Relaxed structures from a DFT study of an O vacancy in amorphous In-Ga-Zn oxide (In:Ga:Zn = 5:1:6)

They can include metastable forms and reference structures, such as a clean host or a free molecule. Learned potentials proposed many of the starting structures, and made any amorphous part.

A periodic cell (Ga6In30O89Zn36), relaxed in r2SCAN:
161
Lattice="12.7773 0 0 0 12.7773 0 0 0 12.7773" pbc="T T T"
O 11.614 8.404 0.03
O 12.513 4.04 0.07
In 1.908 4.702 0.076
O 1.041 6.638 0.128
Zn 5.147 8.663 0.067
O 7.631 0.195 0.278
Zn 4.25 12.027 0.337
Zn 8.954 11.545 0.604
In 8.418 5.122 0.67
O 7.748 7.017 0.685
In 0.903 8.705 0.658
O 4.317 4.089 0.796
O 9.04 9.684 0.931
Zn 5.105 2.344 1.081
Zn 11.625 0.171 1.415
O 10.485 5.577 1.435
O 2.59 12.576 1.361
O 10.204 1.75 1.461
O 6.89 2.387 1.665
O 12.766 10.557 1.667
In 2.028 1.898 1.823
In 11.397 3.416 1.755
O 5.651 8.795 1.93
In 10.894 9.675 1.911
O 5.412 11.975 1.986
Zn 6.853 0.482 2.085
O 10.208 11.837 2.146
O 0.004 1.641 2.221
O 2.035 4.214 2.155
In 6.527 6.935 2.4
O 2.067 8.79 2.397
Ga 3.833 4.709 2.51
O 4.534 6.365 2.511
O 7.552 5.017 2.606
O 3.929 1.851 2.729
Zn 3.902 8.286 2.724
O 12.308 7.62 2.851
Zn 6.007 10.368 3.031
Ga 11.213 6.173 3.081
Zn 1.163 10.567 3.166
Zn 7.449 3.15 3.3
In 3.703 12.321 3.297
Zn 9.796 1.263 3.383
O 11.994 4.527 3.39
O 8.043 0.38 3.613
O 4.122 10.273 3.783
Zn 1.037 4.205 3.891
Zn 9.099 11.386 3.886
O 9.331 3.143 3.97
O 10.297 9.681 3.979
Zn 0.132 0.952 4.099
In 1.266 7.655 4.062
O 1.566 12.256 4.133
O 7.474 10.19 4.248
O 3.935 4.162 4.268
Zn 8.418 5.487 4.312
O 9.97 6.66 4.335
O 7.273 7.196 4.323
Zn 8.744 8.52 4.38
O 1.403 2.402 4.5
Ga 4.549 2.373 4.552
O 3.356 7.57 4.635
O 4.985 0.47 4.718
O 11.134 0.74 4.763
O 6.372 2.731 4.918
O 0.876 9.607 4.94
O 1.388 5.75 5.083
In 7.217 0.708 5.528
In 11.627 9.176 5.63
In 3.716 9.373 5.631
In 3.533 5.704 5.708
In 9.899 3.345 5.934
O 8.881 11.901 5.868
Ga 1.955 2.231 6.22
O 8.341 4.931 6.246
Zn 10.718 6.709 6.184
In 1.254 11.517 6.187
O 3.778 2.22 6.329
O 5.553 5.568 6.429
In 6.842 7.147 6.41
O 8.503 8.485 6.437
In 7.422 10.371 6.438
O 3.238 11.188 6.435
O 11.246 4.841 6.469
Zn 4.371 12.722 6.49
Zn 6.751 3.74 6.606
Zn 0.331 5.219 6.649
O 5.548 8.868 6.709
In 10.591 12.689 6.671
O 12.013 11.076 6.8
O 8.142 2.105 6.882
O 6.295 12.099 6.883
O 1.219 0.732 7.074
O 1.043 3.466 7.247
O 2.636 8.237 7.24
O 10.753 1.988 7.365
O 3.242 5.003 7.673
Zn 8.888 5.393 8.129
O 10.228 6.838 8.092
Zn 4.413 2.388 8.3
O 4.267 0.421 8.433
In 12.48 2.346 8.351
Zn 5.019 5.274 8.364
O 0.716 6.14 8.402
O 5.959 3.555 8.521
In 4.349 8.492 8.469
O 7.906 10.161 8.521
O 7.468 6.76 8.593
Ga 1.395 7.886 8.579
In 8.886 8.33 8.652
Zn 12.555 10.409 8.683
Zn 5.679 11.896 8.725
In 8.984 1.825 8.831
O 1.586 11.023 8.784
O 9.828 12.706 8.793
In 2.194 0.259 9.032
In 1.927 4.386 9.17
O 12.529 8.497 9.238
O 8.962 3.883 9.292
Zn 11.765 6.574 9.259
O 4.633 10.326 9.349
O 2.848 2.402 9.533
O 4.861 6.789 9.525
O 0.256 0.918 9.751
O 0.012 3.712 9.908
O 2.605 8.338 9.934
O 11.254 10.767 10.033
In 8.967 11.125 10.011
Zn 7.112 3.734 10.187
Zn 6.605 6.86 10.434
O 6.803 11.9 10.397
O 9.369 8.973 10.642
In 2.785 10.406 10.579
In 11.409 12.72 10.643
O 7.62 1.845 10.663
Zn 10.385 4.085 10.714
O 10.695 2.039 10.832
O 10.913 5.932 10.841
Zn 5.922 10.208 10.835
Zn 3.304 6.862 10.919
O 2.726 5.037 10.98
Zn 11.358 9.108 11.029
O 2.639 12.525 11.108
Zn 3.302 1.634 11.311
O 6.741 5.138 11.432
O 6.632 8.556 11.405
Ga 6.594 0.548 11.544
In 0.098 2.348 11.546
O 9.628 12.298 11.672
O 1.315 10.138 12.013
O 4.414 10.374 12.142
O 4.966 1.082 12.257
In 9.146 1.668 12.387
O 9.324 3.736 12.366
Zn 8.371 8.511 12.361
O 12.519 0.353 12.451
O 2.015 2.488 12.535
Zn 5.165 5.393 12.471
O 4.235 7.029 12.549
In 11.795 6.223 12.66
Zn 1.303 11.94 12.724

A periodic cell (Ga6In30O89Zn36), relaxed in HSE06:
161
Lattice="12.7773 0 0 0 12.7773 0 0 0 12.7773" pbc="T T T"
O 11.619 8.397 0.024
O 12.525 4.037 0.071
In 1.897 4.709 0.07
O 1.035 6.636 0.149
Zn 5.147 8.657 0.066
O 7.652 0.234 0.272
Zn 4.281 12.026 0.345
Zn 8.967 11.562 0.575
O 7.756 6.977 0.701
In 0.895 8.703 0.671
O 4.328 4.079 0.8
In 8.497 5.117 0.793
O 9.049 9.698 0.899
Zn 5.125 2.342 1.076
Zn 11.624 0.196 1.388
O 10.531 5.55 1.449
O 2.614 12.581 1.355
O 10.229 1.801 1.457
O 6.881 2.379 1.718
O 12.755 10.507 1.685
In 2.056 1.892 1.792
In 11.499 3.391 1.777
O 5.647 8.775 1.938
In 10.873 9.709 1.899
O 5.429 11.972 1.997
Zn 6.872 0.477 2.097
O 2.041 4.207 2.138
O 10.213 11.86 2.117
O 0.044 1.631 2.21
In 6.525 6.923 2.405
O 2.065 8.761 2.401
Ga 3.838 4.693 2.502
O 4.548 6.343 2.518
O 3.924 1.85 2.729
O 7.567 5.017 2.661
Zn 3.896 8.252 2.722
O 12.334 7.562 2.889
Zn 5.996 10.348 3.042
Ga 11.228 6.142 3.118
Zn 1.175 10.537 3.162
Zn 7.462 3.14 3.342
In 3.712 12.318 3.288
Zn 9.813 1.268 3.394
O 12.008 4.497 3.415
O 8.058 0.376 3.632
O 4.111 10.276 3.784
Zn 1.068 4.196 3.896
Zn 9.108 11.392 3.901
O 9.336 3.109 4.016
O 10.297 9.685 3.957
Zn 0.158 0.938 4.09
In 1.274 7.641 4.074
O 1.582 12.235 4.116
O 3.931 4.153 4.26
O 9.967 6.654 4.337
O 7.255 7.219 4.326
O 7.475 10.205 4.262
Zn 8.395 5.525 4.367
Zn 8.741 8.532 4.392
O 1.397 2.395 4.518
Ga 4.536 2.361 4.555
O 3.353 7.56 4.648
O 4.963 0.461 4.717
O 11.163 0.674 4.741
O 6.354 2.709 4.937
O 0.876 9.594 4.938
O 1.404 5.74 5.089
In 7.221 0.708 5.53
In 11.635 9.184 5.615
In 3.696 9.371 5.617
In 3.536 5.685 5.699
O 8.898 11.912 5.886
In 9.905 3.373 5.954
Ga 1.946 2.218 6.232
Zn 10.713 6.727 6.201
In 1.25 11.518 6.157
O 3.764 2.216 6.32
O 8.339 4.903 6.26
O 5.545 5.6 6.415
In 6.79 7.201 6.407
O 8.47 8.495 6.438
In 7.443 10.397 6.438
O 3.213 11.166 6.437
O 11.254 4.862 6.467
Zn 4.362 12.692 6.486
Zn 6.742 3.731 6.609
Zn 0.347 5.212 6.662
O 5.51 8.893 6.709
In 10.613 12.697 6.66
O 12.029 11.084 6.797
O 8.142 2.085 6.877
O 6.301 12.103 6.878
O 1.233 0.707 7.069
O 2.595 8.267 7.242
O 10.764 1.993 7.342
O 1.034 3.447 7.258
O 3.231 4.988 7.657
Zn 8.848 5.41 8.135
O 10.201 6.842 8.11
Zn 4.403 2.378 8.28
Zn 5.008 5.281 8.348
O 4.252 0.411 8.421
In 12.461 2.365 8.362
O 0.715 6.141 8.415
O 5.943 3.555 8.494
In 4.296 8.525 8.451
O 7.955 10.186 8.501
O 7.445 6.794 8.565
Ga 1.374 7.89 8.588
In 8.871 8.338 8.646
Zn 12.56 10.421 8.693
Zn 5.668 11.898 8.727
In 8.954 1.819 8.798
O 1.59 11.028 8.835
O 9.854 12.739 8.795
In 2.183 0.257 9.03
In 1.938 4.378 9.169
O 12.509 8.501 9.237
O 8.966 3.867 9.265
Zn 11.751 6.568 9.257
O 4.632 10.323 9.36
O 2.855 2.397 9.53
O 4.823 6.826 9.47
O 0.239 0.928 9.735
O 0.043 3.705 9.905
O 2.581 8.35 9.936
O 11.264 10.794 10.049
In 8.997 11.138 9.992
Zn 7.111 3.721 10.181
Zn 6.556 6.88 10.399
O 6.814 11.895 10.393
O 7.63 1.83 10.622
O 9.362 8.984 10.622
In 2.788 10.408 10.592
In 11.406 12.746 10.646
Zn 10.319 4.099 10.739
Zn 5.925 10.208 10.837
O 10.727 2.073 10.91
O 10.934 5.915 10.861
Zn 3.305 6.872 10.905
O 2.701 5.051 10.98
Zn 11.343 9.107 11.018
O 2.641 12.531 11.098
Zn 3.313 1.63 11.305
O 6.628 5.151 11.316
O 6.636 8.554 11.408
Ga 6.62 0.549 11.529
In 0.105 2.358 11.537
O 9.622 12.322 11.647
O 1.365 10.134 12.058
O 4.428 10.379 12.142
O 4.992 1.08 12.244
O 9.152 3.755 12.313
O 12.535 0.354 12.437
In 9.154 1.694 12.396
Zn 5.136 5.377 12.442
Zn 8.364 8.493 12.363
O 2.016 2.493 12.524
O 4.229 7.031 12.538
In 11.806 6.232 12.667
Zn 1.333 11.958 12.697
